Relaxed point defects in BaSr3Ga2Nb2O12 (P42/mcm)

Each is one defect in a periodic cell, named by the atoms that it adds and removes. Nearby atoms may have rearranged, and its site needn't be the most stable one. Unless it was free, the lattice is the bulk crystal's, which may come from another functional.

One O vacancy (Ba4Ga8Nb8O47Sr12), relaxed in r2SCAN:
79
Lattice="0 7.9368 -7.9327 7.9368 0 -7.9327 0 -7.9368 -7.9327" pbc="T T T"
O 7.934 -2.079 -19.835
O 5.941 -0.024 -19.838
Ga 5.953 1.975 -19.828
Sr 7.856 -3.97 -17.92
O 5.938 -2.038 -17.853
Ba 7.934 -0.017 -17.856
Sr 3.92 0.036 -17.795
O 5.931 1.986 -17.85
O 7.902 -5.921 -15.865
O 5.929 -3.989 -15.865
O 3.988 -2.095 -15.865
Nb 2.02 -1.999 -15.865
Ga 5.937 -2.016 -15.865
O 2.092 -0.103 -15.865
O 5.881 -0.029 -15.865
Nb 5.933 2.001 -15.865
O 3.985 2.057 -15.865
O 6.05 3.945 -15.865
Ga 5.961 5.92 -15.865
O 5.919 -5.951 -13.879
Sr 3.954 -3.974 -13.904
O 2.023 -2.045 -13.876
O 5.938 -2.038 -13.878
Ba 0.046 0.015 -13.923
Sr 3.92 0.036 -13.936
Ba 7.934 -0.017 -13.875
O 2.02 2.028 -13.859
O 5.931 1.986 -13.881
O 5.923 5.902 -13.886
Sr 7.856 -3.97 -13.811
Sr 4.041 3.963 -13.806
O 2.042 -3.991 -11.961
O 3.982 -5.995 -11.9
Nb 2.014 -5.938 -11.899
O 5.911 -3.99 -11.902
O 7.934 -2.079 -11.896
Ga 1.994 -2.017 -11.911
O 3.967 -1.995 -11.876
Nb 5.928 -2.003 -11.895
O 2.013 -0.03 -11.879
O 5.941 -0.024 -11.893
O 3.982 1.941 -11.898
O 0.01 2.034 -11.891
Nb 2.014 1.999 -11.899
Ga 5.953 1.975 -11.903
O 5.911 3.947 -11.896
Ga 1.994 5.92 -11.887
O 3.967 5.942 -11.922
Nb 5.928 5.934 -11.903
O 2.042 3.946 -11.837
Sr 4.041 -3.974 -9.992
O 2.02 -5.909 -9.939
O 1.999 -2.171 -9.891
O 5.923 -2.035 -9.912
Sr 3.999 0.03 -9.948
O 2.025 1.943 -9.902
O 5.919 1.986 -9.919
Sr 0.029 3.965 -9.891
Sr 3.954 3.962 -9.895
O 2.023 5.891 -9.922
Ga 1.988 -5.349 -7.933
O 3.954 -2.227 -7.933
O 0.037 -2.135 -7.933
Nb 2.023 -2.019 -7.933
O 2.092 -0.108 -7.933
O 5.839 -0.033 -7.933
O 0.011 1.925 -7.933
Ga 1.995 2.001 -7.933
O 3.953 1.983 -7.933
Nb 5.93 1.999 -7.933
O 1.954 3.92 -7.933
O 0.01 5.917 -7.933
O 1.999 -2.171 -5.974
O 2.025 1.943 -5.963
Sr 0.029 3.965 -5.975
Sr 3.999 0.03 -5.918
O 2.013 -0.03 -3.987
O 0.01 2.034 -3.974
Ba 0.046 0.015 -1.943
